Relaxed structures: P42/mnm MgF2(101) on P21 Te2O5(10-1)

3 cells of MgF2(101) on 2 of Te2O5(10-1), with [010] along [010]; the film is strained by +2.1% and +0.8% in the plane and −1.0% along its normal. The learned potential PET-MAD placed the film on the substrate, for up to three pairs of terminations. DFT then relaxed up to 6 Å on each side of the interface, with the rest of the substrate held and the rest of the film rigid, and the same atoms of each slab alone.

The interface (96 F, 48 Mg, 80 O and 32 Te atoms), relaxed in r2SCAN+rVV10:
256
Lattice="4.6808 0 0 0 16.6225 0 0 0 53.76" pbc="T T F"
O 3.76 1.357 7.157
O 3.76 9.668 7.157
O 3.308 6.881 7.669
O 3.308 15.192 7.669
Te 4.579 5.398 8.265
Te 4.579 13.709 8.265
Te 4.166 0.156 8.411
Te 4.166 8.467 8.411
O 0.825 7.078 8.711
O 0.825 15.389 8.711
O 1.592 4.603 8.915
O 1.592 12.914 8.915
O 0.818 1.357 9.237
O 0.818 9.668 9.237
O 3.154 0.047 10.017
O 3.154 8.358 10.017
O 3.939 5.278 10.113
O 3.939 13.589 10.113
O 2.861 2.749 10.209
O 2.861 11.06 10.209
Te 1.852 1.221 10.85
Te 2.275 4.508 10.77
Te 1.852 9.532 10.85
Te 2.275 12.819 10.77
O 0.983 8.001 11.493
O 0.983 16.313 11.493
O 0.742 2.595 11.709
O 0.742 10.906 11.709
O 3.051 1.174 12.401
O 3.051 9.486 12.401
O 3.36 4.062 12.554
O 3.36 12.373 12.554
Te 0.009 7.54 13.244
Te 0.009 15.851 13.244
Te 4.176 2.538 13.273
Te 4.176 10.849 13.273
O 0.438 0.985 13.871
O 1.652 6.898 13.865
O 0.438 9.296 13.871
O 1.652 15.209 13.865
O 0.71 3.644 14.241
O 0.71 11.956 14.241
O 3.051 2.309 14.819
O 3.051 10.621 14.819
O 2.779 4.969 15.188
O 3.993 7.367 15.194
O 2.779 13.28 15.188
O 3.993 15.678 15.194
Te 1.836 3.416 15.786
Te 2.35 6.725 15.815
Te 1.836 11.727 15.786
Te 2.35 15.036 15.815
O 0.985 1.897 16.436
O 0.985 10.208 16.436
O 0.724 4.744 16.684
O 0.724 13.055 16.684
O 3.064 3.344 17.303
O 3.064 11.655 17.303
O 3.325 6.191 17.551
O 3.325 14.502 17.551
Te 0.009 1.363 18.172
Te 4.176 4.672 18.202
Te 0.009 9.674 18.172
Te 4.176 12.983 18.202
O 1.652 0.721 18.794
O 0.438 3.119 18.799
O 1.652 9.032 18.794
O 0.438 11.43 18.799
O 0.71 5.778 19.169
O 0.71 14.089 19.169
O 3.051 4.443 19.747
O 3.051 12.754 19.747
O 3.993 1.189 20.122
O 2.779 7.102 20.117
O 3.993 9.501 20.122
O 2.779 15.414 20.117
Te 2.35 0.547 20.744
Te 1.836 5.549 20.714
Te 2.35 8.859 20.744
Te 1.836 13.861 20.714
O 1.005 4.022 21.37
O 1.001 12.335 21.381
O 0.721 6.883 21.613
O 0.708 15.184 21.6
O 3.07 5.491 22.265
O 3.06 13.798 22.27
O 3.328 0.031 22.476
O 3.325 8.328 22.485
Te 4.473 3.554 23.018
Te 4.652 11.836 23.115
Te 4.188 15.143 23.15
Te 4.203 6.835 23.171
O 1.366 2.651 23.659
O 0.455 5.237 23.716
O 1.631 11.081 23.692
O 0.464 13.578 23.761
O 0.784 16.273 24.01
O 0.779 7.975 24.051
O 3.124 14.99 24.745
O 3.105 6.604 24.753
O 3.729 3.45 24.872
O 2.947 1.011 25.048
O 3.016 9.219 25.049
O 4.013 11.627 25.034
Te 2.083 2.678 25.483
Te 1.842 7.76 25.639
Te 2.307 10.932 25.563
Te 1.832 16.158 25.602
O 0.881 0.98 26.414
O 0.949 6.419 26.459
O 1.068 14.813 26.534
O 1.08 9.222 26.582
F 3.173 16.137 27.318
F 3.101 7.734 27.375
F 3.147 2.253 27.553
F 3.398 4.898 27.614
F 3.387 10.459 27.607
F 3.073 13.123 27.633
Mg 4.477 0.885 28.144
Mg 4.49 6.366 28.129
Mg 2.051 14.615 28.265
Mg 2.031 9.179 28.38
Mg 4.311 11.953 28.433
Mg 2.221 3.707 28.479
F 0.741 2.506 29
F 1.091 16.289 29.044
F 1.127 5.218 29.109
F 0.672 7.979 29.073
F 1.113 10.822 29.058
F 0.67 13.495 29.099
F 3.519 1.004 29.96
F 3.458 6.553 29.978
F 3.032 14.853 29.999
F 2.987 9.309 30.082
F 3.054 3.773 30.196
F 3.469 12.064 30.177
Mg 4.475 2.561 30.803
Mg 2.085 5.395 30.832
Mg 4.396 8.084 30.803
Mg 4.423 13.697 30.834
Mg 2.102 16.447 30.756
Mg 2.043 10.894 30.857
F 1.2 1.414 31.549
F 0.697 4.179 31.592
F 1.152 6.967 31.59
F 0.634 9.716 31.557
F 1.142 12.5 31.6
F 0.685 15.276 31.574
F 3.018 16.522 32.546
F 3.545 2.641 32.59
F 3.023 5.461 32.58
F 3.504 8.206 32.578
F 2.98 10.962 32.607
F 3.501 13.763 32.583
Mg 2.089 1.504 33.335
Mg 4.431 4.274 33.336
Mg 2.089 7.044 33.335
Mg 4.431 9.815 33.336
Mg 2.089 12.585 33.335
Mg 4.431 15.356 33.336
F 0.665 0.343 34.081
F 1.176 3.114 34.081
F 0.665 5.884 34.081
F 1.176 8.655 34.081
F 0.665 11.424 34.081
F 1.176 14.196 34.081
F 3.005 1.576 35.09
F 3.514 4.347 35.09
F 3.005 7.117 35.09
F 3.514 9.888 35.09
F 3.005 12.657 35.09
F 3.514 15.429 35.09
Mg 4.431 0.414 35.837
Mg 2.089 3.184 35.836
Mg 4.431 5.955 35.837
Mg 2.089 8.725 35.836
Mg 4.431 11.496 35.837
Mg 2.089 14.266 35.836
F 0.665 2.024 36.582
F 1.176 4.795 36.582
F 0.665 7.564 36.582
F 1.176 10.336 36.582
F 0.665 13.105 36.582
F 1.176 15.877 36.582
F 3.514 0.487 37.591
F 3.005 3.257 37.592
F 3.514 6.028 37.591
F 3.005 8.797 37.592
F 3.514 11.569 37.591
F 3.005 14.338 37.592
Mg 4.431 2.095 38.338
Mg 2.089 4.866 38.337
Mg 4.431 7.636 38.338
Mg 2.089 10.406 38.337
Mg 4.431 13.177 38.338
Mg 2.089 15.947 38.337
F 1.176 0.936 39.083
F 0.665 3.705 39.083
F 1.176 6.476 39.083
F 0.665 9.246 39.083
F 1.176 12.017 39.083
F 0.665 14.786 39.083
F 3.514 2.168 40.092
F 3.005 4.938 40.092
F 3.514 7.709 40.092
F 3.005 10.479 40.092
F 3.514 13.25 40.092
F 3.005 16.019 40.092
Mg 2.089 1.006 40.839
Mg 4.431 3.776 40.839
Mg 2.089 6.546 40.839
Mg 4.431 9.317 40.839
Mg 2.089 12.087 40.839
Mg 4.431 14.858 40.839
F 1.176 2.617 41.584
F 0.665 5.386 41.584
F 1.176 8.157 41.584
F 0.665 10.926 41.584
F 1.176 13.698 41.584
F 0.665 16.467 41.584
F 2.999 1.075 42.607
F 3.522 3.845 42.607
F 2.999 6.616 42.607
F 3.522 9.386 42.607
F 2.999 12.157 42.607
F 3.522 14.927 42.607
Mg 2.113 2.689 43.352
Mg 4.409 5.459 43.352
Mg 2.113 8.23 43.352
Mg 4.409 11 43.352
Mg 2.113 13.771 43.352
Mg 4.409 16.541 43.352
F 0.672 1.526 44.04
F 1.171 4.297 44.041
F 0.672 7.067 44.04
F 1.171 9.838 44.041
F 0.672 12.608 44.04
F 1.171 15.379 44.041
F 3.508 0.023 45.177
F 3.014 2.793 45.177
F 3.508 5.564 45.177
F 3.014 8.334 45.177
F 3.508 11.105 45.177
F 3.014 13.875 45.177
Mg 4.568 1.669 45.819
Mg 1.956 4.439 45.821
Mg 4.568 7.209 45.819
Mg 1.956 9.98 45.821
Mg 4.568 12.75 45.819
Mg 1.956 15.521 45.821
F 1.132 0.424 46.587
F 0.709 3.196 46.586
F 1.132 5.965 46.587
F 0.709 8.737 46.586
F 1.132 11.506 46.587
F 0.709 14.278 46.586

The strained slab of P42/mnm MgF2(101) alone (96 F and 48 Mg atoms), relaxed in r2SCAN+rVV10:
144
Lattice="4.6808 0 0 0 16.6225 0 0 0 33.6" pbc="T T F"
F 3.04 2.074 7.309
F 3.477 4.844 7.309
F 3.039 7.615 7.309
F 3.477 10.385 7.309
F 3.04 13.155 7.309
F 3.477 15.926 7.309
Mg 4.293 0.836 8.061
Mg 2.223 3.607 8.061
Mg 4.293 6.377 8.061
Mg 2.223 9.148 8.062
Mg 4.293 11.918 8.061
Mg 2.223 14.688 8.061
F 0.667 2.489 8.707
F 1.168 5.259 8.707
F 0.667 8.03 8.707
F 1.167 10.799 8.708
F 0.668 13.57 8.708
F 1.168 16.34 8.708
F 3.517 0.978 9.847
F 3 3.749 9.846
F 3.517 6.519 9.847
F 2.999 9.29 9.846
F 3.516 12.06 9.847
F 2.999 14.831 9.847
Mg 4.452 2.595 10.528
Mg 2.064 5.365 10.528
Mg 4.452 8.135 10.528
Mg 2.064 10.906 10.528
Mg 4.452 13.676 10.528
Mg 2.064 16.447 10.528
F 1.183 1.44 11.276
F 0.651 4.211 11.276
F 1.183 6.981 11.276
F 0.651 9.752 11.276
F 1.183 12.522 11.276
F 0.652 15.292 11.276
F 3.533 2.657 12.304
F 2.983 5.428 12.303
F 3.533 8.197 12.304
F 2.983 10.969 12.303
F 3.533 13.738 12.304
F 2.983 16.509 12.304
Mg 2.087 1.507 13.049
Mg 4.428 4.278 13.049
Mg 2.087 7.048 13.049
Mg 4.428 9.819 13.049
Mg 2.087 12.589 13.049
Mg 4.428 15.359 13.049
F 0.662 0.346 13.795
F 1.173 3.118 13.795
F 0.662 5.887 13.795
F 1.173 8.659 13.795
F 0.662 11.428 13.795
F 1.173 14.2 13.795
F 3.002 1.579 14.804
F 3.511 4.351 14.804
F 3.002 7.12 14.804
F 3.511 9.892 14.804
F 3.002 12.661 14.804
F 3.511 15.432 14.804
Mg 4.428 0.418 15.55
Mg 2.087 3.188 15.55
Mg 4.428 5.959 15.55
Mg 2.087 8.729 15.55
Mg 4.428 11.5 15.55
Mg 2.087 14.27 15.55
F 0.662 2.027 16.296
F 1.173 4.799 16.296
F 0.662 7.568 16.296
F 1.173 10.34 16.296
F 0.662 13.109 16.296
F 1.173 15.881 16.296
F 3.511 0.491 17.305
F 3.002 3.26 17.305
F 3.511 6.032 17.305
F 3.002 8.801 17.305
F 3.511 11.573 17.305
F 3.002 14.342 17.305
Mg 4.428 2.099 18.051
Mg 2.087 4.869 18.051
Mg 4.428 7.64 18.051
Mg 2.087 10.41 18.051
Mg 4.428 13.181 18.051
Mg 2.087 15.951 18.051
F 1.173 0.939 18.797
F 0.662 3.708 18.797
F 1.173 6.48 18.797
F 0.662 9.249 18.797
F 1.173 12.021 18.797
F 0.662 14.79 18.797
F 3.511 2.172 19.806
F 3.002 4.941 19.806
F 3.511 7.713 19.806
F 3.002 10.482 19.806
F 3.511 13.254 19.806
F 3.002 16.023 19.806
Mg 2.087 1.009 20.552
Mg 4.428 3.78 20.552
Mg 2.087 6.55 20.552
Mg 4.428 9.321 20.552
Mg 2.087 12.091 20.552
Mg 4.428 14.862 20.552
F 1.173 2.62 21.298
F 0.662 5.389 21.298
F 1.173 8.161 21.298
F 0.662 10.93 21.298
F 1.173 13.702 21.298
F 0.662 16.471 21.298
F 2.996 1.079 22.321
F 3.519 3.849 22.321
F 2.996 6.62 22.321
F 3.519 9.39 22.321
F 2.996 12.16 22.321
F 3.519 14.931 22.321
Mg 2.11 2.693 23.066
Mg 4.406 5.463 23.066
Mg 2.11 8.233 23.066
Mg 4.406 11.003 23.066
Mg 2.11 13.774 23.066
Mg 4.406 16.544 23.066
F 0.669 1.53 23.753
F 1.168 4.301 23.755
F 0.669 7.071 23.753
F 1.168 9.842 23.755
F 0.669 12.611 23.753
F 1.168 15.383 23.755
F 3.505 0.026 24.89
F 3.011 2.797 24.891
F 3.505 5.567 24.89
F 3.011 8.338 24.891
F 3.505 11.108 24.89
F 3.011 13.879 24.891
Mg 4.565 1.672 25.533
Mg 1.953 4.442 25.535
Mg 4.565 7.213 25.533
Mg 1.953 9.983 25.535
Mg 4.565 12.754 25.533
Mg 1.953 15.524 25.535
F 1.129 0.428 26.301
F 0.706 3.2 26.3
F 1.129 5.968 26.301
F 0.706 8.741 26.3
F 1.129 11.509 26.301
F 0.706 14.281 26.3
